Relaxed structures: KAuH3

In KAuH3, one K atom in 8 was replaced by Ca, Rb or Sr. All runs used one cell of 40 atoms, in which the atoms and the lattice relaxed.

Ca substituting for K in KAuH3 (I4/mmm), 1 in 8, spin-polarized, relaxed in r2SCAN:
{"group": "I-42m", "cell": {"a": 8.142, "c": 16.625}, "sites": [["Au", "8i", 0.2331, 0.2331, 0.6203], ["Au", "8i", 0.2376, 0.2376, 0.381], ["Ca", "2b", 0, 0, 0.5], ["H", "8i", 0.2253, 0.2253, 0.5196], ["H", "8i", 0.2477, 0.2477, 0.2192], ["H", "16j", 0.0301, 0.2331, 0.381], ["H", "16j", 0.0567, 0.2621, 0.8783], ["K", "2a", 0, 0, 0], ["K", "4c", 0, 0.5, 0], ["K", "4d", 0, 0.5, 0.25], ["K", "4e", 0, 0, 0.2389]]}

Ca substituting for K in KAuH3 (I4/mmm), 1 in 8, spin-polarized, relaxed in PBEsol:
{"group": "I-42m", "cell": {"a": 7.923, "c": 16.428}, "sites": [["Au", "8i", 0.2373, 0.2373, 0.6208], ["Au", "8i", 0.241, 0.241, 0.3813], ["Ca", "2b", 0, 0, 0.5], ["H", "8i", 0.2324, 0.2324, 0.5175], ["H", "8i", 0.2483, 0.2483, 0.2225], ["H", "16j", 0.0241, 0.2365, 0.3814], ["H", "16j", 0.044, 0.2586, 0.878], ["K", "2a", 0, 0, 0], ["K", "4c", 0, 0.5, 0], ["K", "4d", 0, 0.5, 0.25], ["K", "4e", 0, 0, 0.2408]]}

Rb substituting for K in KAuH3 (I4/mmm), 1 in 8, relaxed in r2SCAN:
{"group": "I-42m", "cell": {"a": 8.277, "c": 17.028}, "sites": [["Au", "8i", 0.2454, 0.2454, 0.873], ["Au", "8i", 0.246, 0.246, 0.1261], ["H", "8i", 0.2445, 0.2445, 0.0289], ["H", "8i", 0.2499, 0.2499, 0.7234], ["H", "16j", 0.0453, 0.2454, 0.8734], ["H", "16j", 0.0547, 0.2553, 0.3732], ["K", "2a", 0, 0, 0], ["K", "4c", 0, 0.5, 0], ["K", "4d", 0, 0.5, 0.25], ["K", "4e", 0, 0, 0.253], ["Rb", "2b", 0, 0, 0.5]]}

Rb substituting for K in KAuH3 (I4/mmm), 1 in 8, relaxed in PBEsol:
{"group": "I-42m", "cell": {"a": 8.021, "c": 16.835}, "sites": [["Au", "8i", 0.2455, 0.2455, 0.1268], ["Au", "8i", 0.2456, 0.2456, 0.8729], ["H", "8i", 0.2449, 0.2449, 0.0277], ["H", "8i", 0.2497, 0.2497, 0.2261], ["H", "16j", 0.0353, 0.2456, 0.8733], ["H", "16j", 0.0444, 0.2552, 0.3733], ["K", "2a", 0, 0, 0], ["K", "4c", 0, 0.5, 0], ["K", "4d", 0, 0.5, 0.25], ["K", "4e", 0, 0, 0.2535], ["Rb", "2b", 0, 0, 0.5]]}

Sr substituting for K in KAuH3 (I4/mmm), 1 in 8, spin-polarized, relaxed in r2SCAN:
{"group": "I-42m", "cell": {"a": 8.164, "c": 16.72}, "sites": [["Au", "8i", 0.2397, 0.2397, 0.6226], ["Au", "8i", 0.2422, 0.2422, 0.3792], ["H", "8i", 0.2354, 0.2354, 0.5226], ["H", "8i", 0.2487, 0.2487, 0.2217], ["H", "16j", 0.0355, 0.2395, 0.3797], ["H", "16j", 0.0527, 0.2574, 0.8771], ["K", "2a", 0, 0, 0], ["K", "4c", 0, 0.5, 0], ["K", "4d", 0, 0.5, 0.25], ["K", "4e", 0, 0, 0.242], ["Sr", "2b", 0, 0, 0.5]]}

Sr substituting for K in KAuH3 (I4/mmm), 1 in 8, spin-polarized, relaxed in PBEsol:
{"group": "I-42m", "cell": {"a": 7.939, "c": 16.512}, "sites": [["Au", "8i", 0.2425, 0.2425, 0.6229], ["Au", "8i", 0.2448, 0.2448, 0.3791], ["H", "8i", 0.2397, 0.2397, 0.5203], ["H", "8i", 0.249, 0.249, 0.2245], ["H", "16j", 0.0284, 0.2419, 0.3795], ["H", "16j", 0.0404, 0.2547, 0.8769], ["K", "2a", 0, 0, 0], ["K", "4c", 0, 0.5, 0], ["K", "4d", 0, 0.5, 0.25], ["K", "4e", 0, 0, 0.2438], ["Sr", "2b", 0, 0, 0.5]]}
